Relaxed structures: Sr0.5Ca0.5TiO3/CaTiO3 on AgNbO3(001)

Each layer is strained to the substrate's lattice, and an alloy is one ordered cell. In a superlattice, the layers' middles were held while the interfaces relaxed.

Bulk CaTiO3, strained in its (001) plane, started from a⁻a⁻c⁻ tilts (CaTiO3), relaxed in r2SCAN:
{"group": "C2/c", "cell": {"a": 9.338, "b": 5.555, "c": 5.555, "beta": 126.5}, "sites": [["Ca", "4e", 0, 0.2616, 0.75], ["O", "4e", 0, 0.1658, 0.25], ["O", "8f", 0.2053, 0.4996, 0.2049], ["Ti", "4d", 0.25, 0.25, 0.5]]}

A superlattice of the two layers (17 Ca, 72 O, 7 Sr and 24 Ti atoms), relaxed in r2SCAN:
120
Lattice="5.555 0 0 0 5.555 0 0 0 45.5079" pbc="T T T"
Ti 2.718 2.671 0.002
Ti 0 5.437 0.022
O 3.955 1.24 0.255
O 4.325 4.043 0.311
Ca 5.516 2.573 1.821
O 0.427 0.147 1.876
O 2.342 2.835 1.882
Ca 2.793 5.345 1.861
O 4.352 3.918 3.432
O 3.967 1.139 3.455
Ti 5.529 0.134 3.768
Ti 2.808 2.899 3.761
O 1.145 1.564 4.088
O 1.625 4.346 4.053
Ca 2.731 0.251 5.627
O 3.222 2.649 5.629
Ca 0.045 3.031 5.63
O 5.107 5.416 5.629
O 1.208 1.573 7.196
O 1.57 4.351 7.196
Ti 0 0 7.505
Ti 2.777 2.777 7.505
O 3.985 1.204 7.815
O 4.347 3.982 7.815
O 0.441 0.106 9.382
Ca 5.513 2.565 9.382
O 2.336 2.884 9.382
Ca 2.82 5.342 9.382
O 3.985 1.204 10.948
O 4.347 3.982 10.948
Ti 0 0 11.258
Ti 2.777 2.777 11.258
O 1.208 1.573 11.568
O 1.57 4.351 11.568
Ca 2.735 0.213 13.134
O 3.219 2.671 13.134
Ca 0.042 2.99 13.134
O 5.114 5.449 13.134
O 1.163 1.556 14.677
O 1.612 4.338 14.709
Ti 5.536 0.122 14.996
Ti 2.804 2.887 15.002
O 3.977 1.149 15.309
O 4.347 3.928 15.327
O 0.433 0.147 16.884
Ca 5.512 2.57 16.934
O 2.34 2.838 16.877
Ca 2.798 5.342 16.895
O 4.328 4.041 18.442
O 3.954 1.237 18.498
Ti 0.002 5.435 18.734
Ti 2.717 2.668 18.754
O 1.518 4.34 18.952
O 1.191 1.618 19.082
Sr 2.769 0.083 20.668
O 3.155 2.823 20.657
Ca 0.013 2.934 20.732
O 5.261 5.393 20.667
O 1.252 1.492 22.275
O 1.492 4.239 22.418
Ti 0.014 0.092 22.555
Ti 2.814 2.85 22.573
O 4.073 1.267 22.72
O 4.283 4.006 22.873
O 0.282 0.186 24.481
O 2.442 2.672 24.48
Ca 5.537 2.657 24.497
Sr 2.781 5.504 24.485
O 4.345 4.037 26.082
O 4.077 1.272 26.275
Ti 2.676 2.767 26.403
Ti 5.474 5.513 26.369
O 1.539 4.297 26.499
O 1.27 1.563 26.701
Sr 2.742 0.063 28.306
O 3.121 2.894 28.298
Ca 5.51 2.872 28.317
O 5.31 5.35 28.298
O 1.252 1.527 29.902
O 1.499 4.277 30.105
Ti 0 0 30.204
Ti 2.777 2.777 30.204
O 4.056 1.278 30.303
O 4.303 4.028 30.507
O 0.251 0.208 32.117
Ca 0.011 2.669 32.117
O 2.452 2.662 32.117
Sr 2.799 5.492 32.117
O 4.303 4.028 33.728
O 4.056 1.278 33.931
Ti 0 0 34.03
Ti 2.777 2.777 34.03
O 1.499 4.277 34.129
O 1.252 1.527 34.333
Sr 2.756 0.063 35.943
O 3.103 2.893 35.943
Ca 5.544 2.886 35.943
O 5.304 5.347 35.943
O 1.278 1.552 37.552
O 1.529 4.289 37.745
Ti 2.69 2.765 37.844
Ti 5.482 5.516 37.875
O 4.084 1.281 37.97
O 4.338 4.042 38.162
O 0.277 0.184 39.769
O 2.444 2.674 39.771
Ca 5.544 2.661 39.753
Sr 2.782 5.504 39.765
O 4.291 3.997 41.383
O 4.062 1.257 41.537
Ti 0.012 0.094 41.7
Ti 2.815 2.852 41.681
O 1.5 4.246 41.834
O 1.242 1.499 41.977
Ca 0.013 2.938 43.527
Sr 2.767 0.086 43.591
O 3.15 2.824 43.601
O 5.263 5.392 43.592
O 1.192 1.619 45.183
O 1.516 4.341 45.314
